Relaxed point defects in ZnTiO3 (R-3)

Each is one defect in a periodic cell, named by the atoms that it adds and removes. Nearby atoms may have rearranged, and its site needn't be the most stable one. Unless it was free, the lattice is the bulk crystal's, which may come from another functional.

One interstitial Fe atom (FeO48Ti16Zn16, atomic moments summing to 3.9 μB), loosely relaxed in r2SCAN:
81
Lattice="-5.0711 -8.7833 0 -10.1421 0 0 -5.0711 -2.9278 -9.2494" pbc="T T T"
Ti -10.135 -5.869 -9.188
Ti -15.209 -8.789 -8.967
Ti -10.177 -8.783 -8.996
Ti -12.655 -4.37 -9.001
Ti -7.605 -4.426 -9.003
O -14.243 -10.172 -8.153
O -9.158 -10.165 -8.183
O -11.851 -8.951 -8.166
O -16.904 -8.936 -8.159
O -14.496 -7.247 -8.163
O -6.614 -5.797 -8.202
O -14.344 -4.564 -8.195
O -6.931 -2.855 -8.173
O -11.967 -2.839 -8.173
O -9.441 -7.302 -8.059
O -11.736 -5.749 -8.073
O -9.253 -4.53 -8.052
Zn -5.081 -2.946 -7.505
Zn -12.677 -7.334 -7.276
Zn -7.584 -7.311 -7.276
Zn -10.156 -2.92 -7.277
Zn -12.708 -10.25 -6.59
Zn -17.739 -10.237 -6.591
Zn -15.173 -5.899 -6.604
Zn -10.113 -5.852 -6.358
O -5.922 -4.292 -5.889
O -10.851 -10.284 -5.814
O -13.618 -3.036 -5.81
O -15.92 -10.328 -5.722
O -13.524 -8.628 -5.719
O -8.437 -8.635 -5.707
O -16.178 -7.408 -5.73
O -11.12 -7.416 -5.693
O -13.372 -5.946 -5.707
O -8.271 -5.948 -5.706
O -11.001 -4.224 -5.699
O -8.59 -2.987 -5.688
Ti -15.219 -8.789 -4.908
Ti -10.102 -8.791 -4.866
Ti -12.7 -4.39 -4.881
Ti -7.56 -4.332 -4.861
Ti -5.137 -2.95 -4.722
Ti -7.603 -7.281 -4.357
Ti -12.667 -7.336 -4.343
Ti -10.148 -2.947 -4.335
O -4.154 -4.293 -3.567
O -4.371 -1.409 -3.557
O -11.693 -8.713 -3.511
O -6.611 -8.667 -3.533
O -14.349 -7.508 -3.524
O -9.288 -7.475 -3.521
O -11.991 -5.779 -3.518
O -6.884 -5.76 -3.51
O -9.178 -4.312 -3.511
O -11.851 -3.095 -3.509
O -6.73 -3.059 -3.49
O -9.477 -1.387 -3.516
Zn -2.511 -1.422 -2.75
Zn -10.153 -5.854 -2.692
Zn -5.055 -5.909 -2.719
Zn -7.664 -1.44 -2.717
Fe -5.06 -2.927 -2.247
Zn -15.216 -8.787 -1.95
Zn -10.154 -8.722 -1.922
Zn -12.618 -4.407 -1.923
Zn -7.652 -4.435 -1.905
O -8.318 -8.879 -1.119
O -13.374 -8.849 -1.109
O -5.927 -7.174 -1.101
O -11.011 -7.128 -1.104
O -8.61 -5.975 -1.102
O -13.669 -5.916 -1.118
O -10.809 -4.468 -1.108
O -5.804 -4.477 -1.057
O -8.428 -2.76 -1.117
O -3.394 -2.785 -1.07
O -11.117 -1.55 -1.113
O -5.996 -1.52 -1.049
Ti -12.696 -7.294 -0.287
Ti -7.614 -7.349 -0.287
Ti -10.123 -2.921 -0.298

One interstitial Fe atom (FeO48Ti16Zn16, charge +1, atomic moments summing to 4.8 μB), relaxed in r2SCAN:
81
Lattice="-5.0711 -8.7833 0 -10.1421 0 0 -5.0711 -2.9278 -9.2494" pbc="T T T"
Ti -10.127 -5.856 -9.14
Ti -15.211 -8.786 -8.96
Ti -10.166 -8.801 -9.007
Ti -12.675 -4.377 -9.002
Ti -7.604 -4.423 -9.006
O -14.234 -10.17 -8.152
O -9.161 -10.153 -8.175
O -16.905 -8.941 -8.155
O -11.841 -8.935 -8.182
O -14.512 -7.241 -8.152
O -6.624 -5.788 -8.188
O -14.352 -4.564 -8.179
O -6.928 -2.854 -8.179
O -11.975 -2.842 -8.176
O -9.428 -7.29 -8.077
O -11.736 -5.754 -8.077
O -9.262 -4.518 -8.045
Zn -5.082 -2.935 -7.533
Zn -12.69 -7.342 -7.285
Zn -7.575 -7.317 -7.279
Zn -10.167 -2.905 -7.284
Zn -12.707 -10.252 -6.599
Zn -17.735 -10.229 -6.594
Zn -15.186 -5.883 -6.595
Zn -10.13 -5.851 -6.343
O -10.854 -10.281 -5.8
O -5.95 -4.269 -5.832
O -13.618 -3.033 -5.8
O -15.913 -10.33 -5.726
O -13.52 -8.629 -5.723
O -8.441 -8.636 -5.695
O -16.191 -7.401 -5.725
O -11.122 -7.417 -5.702
O -13.378 -5.945 -5.702
O -8.283 -5.933 -5.698
O -11.002 -4.222 -5.698
O -8.587 -2.999 -5.689
Ti -15.213 -8.784 -4.917
Ti -10.117 -8.769 -4.871
Ti -12.679 -4.41 -4.875
Ti -7.608 -4.363 -4.871
Ti -5.085 -2.931 -4.737
Ti -12.674 -7.34 -4.338
Ti -7.592 -7.304 -4.338
Ti -10.154 -2.931 -4.332
O -4.146 -4.288 -3.552
O -11.681 -8.712 -3.507
O -6.603 -8.672 -3.529
O -14.349 -7.512 -3.525
O -9.288 -7.48 -3.522
O -11.983 -5.781 -3.519
O -6.899 -5.764 -3.504
O -9.16 -4.31 -3.517
O -11.844 -3.096 -3.507
O -6.717 -3.057 -3.531
O -9.478 -1.383 -3.522
O -4.369 -1.439 -3.535
Zn -10.144 -5.857 -2.686
Zn -5.057 -5.916 -2.727
Zn -7.669 -1.441 -2.723
Zn -2.491 -1.423 -2.731
Fe -5.07 -2.93 -2.314
Zn -15.209 -8.787 -1.942
Zn -10.154 -8.726 -1.902
Zn -12.613 -4.419 -1.907
Zn -7.65 -4.435 -1.896
O -13.37 -8.862 -1.109
O -8.313 -8.879 -1.123
O -5.923 -7.163 -1.106
O -11.005 -7.131 -1.103
O -8.608 -5.97 -1.1
O -13.672 -5.93 -1.121
O -10.805 -4.476 -1.106
O -5.772 -4.42 -1.093
O -8.439 -2.762 -1.121
O -3.423 -2.802 -1.097
O -5.994 -1.571 -1.076
O -11.123 -1.55 -1.11
Ti -12.68 -7.302 -0.29
Ti -7.619 -7.338 -0.29
Ti -10.128 -2.929 -0.295

One interstitial Fe atom (FeO48Ti16Zn16, charge +3, atomic moments summing to 1 μB), relaxed in r2SCAN:
81
Lattice="-5.0711 -8.7833 0 -10.1421 0 0 -5.0711 -2.9278 -9.2494" pbc="T T T"
Ti -10.155 -5.848 -9.126
Ti -15.211 -8.788 -8.951
Ti -10.117 -8.834 -9.008
Ti -12.738 -4.385 -9.007
Ti -7.574 -4.35 -9.006
O -9.151 -10.157 -8.16
O -11.814 -8.92 -8.208
O -6.656 -5.775 -8.207
O -14.368 -4.57 -8.159
O -11.964 -2.877 -8.206
O -6.92 -2.847 -8.16
O -14.211 -10.155 -8.145
O -16.903 -8.965 -8.149
O -9.433 -7.279 -8.102
O -14.531 -7.234 -8.147
O -11.736 -5.762 -8.092
O -9.266 -4.528 -8.096
Zn -5.075 -2.93 -7.523
Zn -12.701 -7.355 -7.298
Zn -7.573 -7.324 -7.301
Zn -10.159 -2.895 -7.302
Zn -17.723 -10.215 -6.579
Zn -12.71 -10.246 -6.575
Zn -15.194 -5.892 -6.575
Zn -10.136 -5.857 -6.355
O -10.849 -10.292 -5.776
O -5.945 -4.259 -5.782
O -13.618 -3.025 -5.786
O -15.894 -10.336 -5.73
O -13.522 -8.605 -5.728
O -8.469 -8.65 -5.669
O -16.213 -7.415 -5.732
O -11.132 -7.413 -5.717
O -13.389 -5.91 -5.671
O -8.292 -5.94 -5.717
O -10.985 -4.217 -5.718
O -8.556 -3.012 -5.671
Ti -15.213 -8.782 -4.926
Ti -10.166 -8.736 -4.87
Ti -12.616 -4.402 -4.871
Ti -7.637 -4.437 -4.872
Ti -5.056 -2.939 -4.751
Ti -7.595 -7.353 -4.33
Ti -12.704 -7.322 -4.33
Ti -10.119 -2.908 -4.33
O -11.689 -8.694 -3.523
O -6.602 -8.695 -3.52
O -14.365 -7.502 -3.523
O -9.3 -7.511 -3.515
O -11.986 -5.762 -3.519
O -6.918 -5.781 -3.527
O -9.13 -4.306 -3.514
O -4.185 -4.224 -3.473
O -11.819 -3.099 -3.527
O -6.618 -3.047 -3.454
O -4.395 -1.525 -3.458
O -9.455 -1.377 -3.521
Zn -10.138 -5.862 -2.684
Zn -5.084 -5.904 -2.735
Zn -2.487 -1.454 -2.729
Zn -7.643 -1.433 -2.724
Fe -5.07 -2.93 -2.314
Zn -15.215 -8.782 -1.944
Zn -10.127 -8.739 -1.893
Zn -12.639 -4.426 -1.904
Zn -7.654 -4.406 -1.899
O -5.745 -4.334 -1.17
O -3.522 -2.812 -1.175
O -5.955 -1.635 -1.156
O -13.367 -8.881 -1.109
O -8.293 -8.861 -1.101
O -10.988 -7.141 -1.105
O -5.911 -7.133 -1.113
O -13.665 -5.948 -1.105
O -8.609 -5.948 -1.108
O -10.828 -4.483 -1.107
O -8.463 -2.76 -1.101
O -11.152 -1.554 -1.114
Ti -12.649 -7.32 -0.297
Ti -7.616 -7.289 -0.298
Ti -10.163 -2.952 -0.298
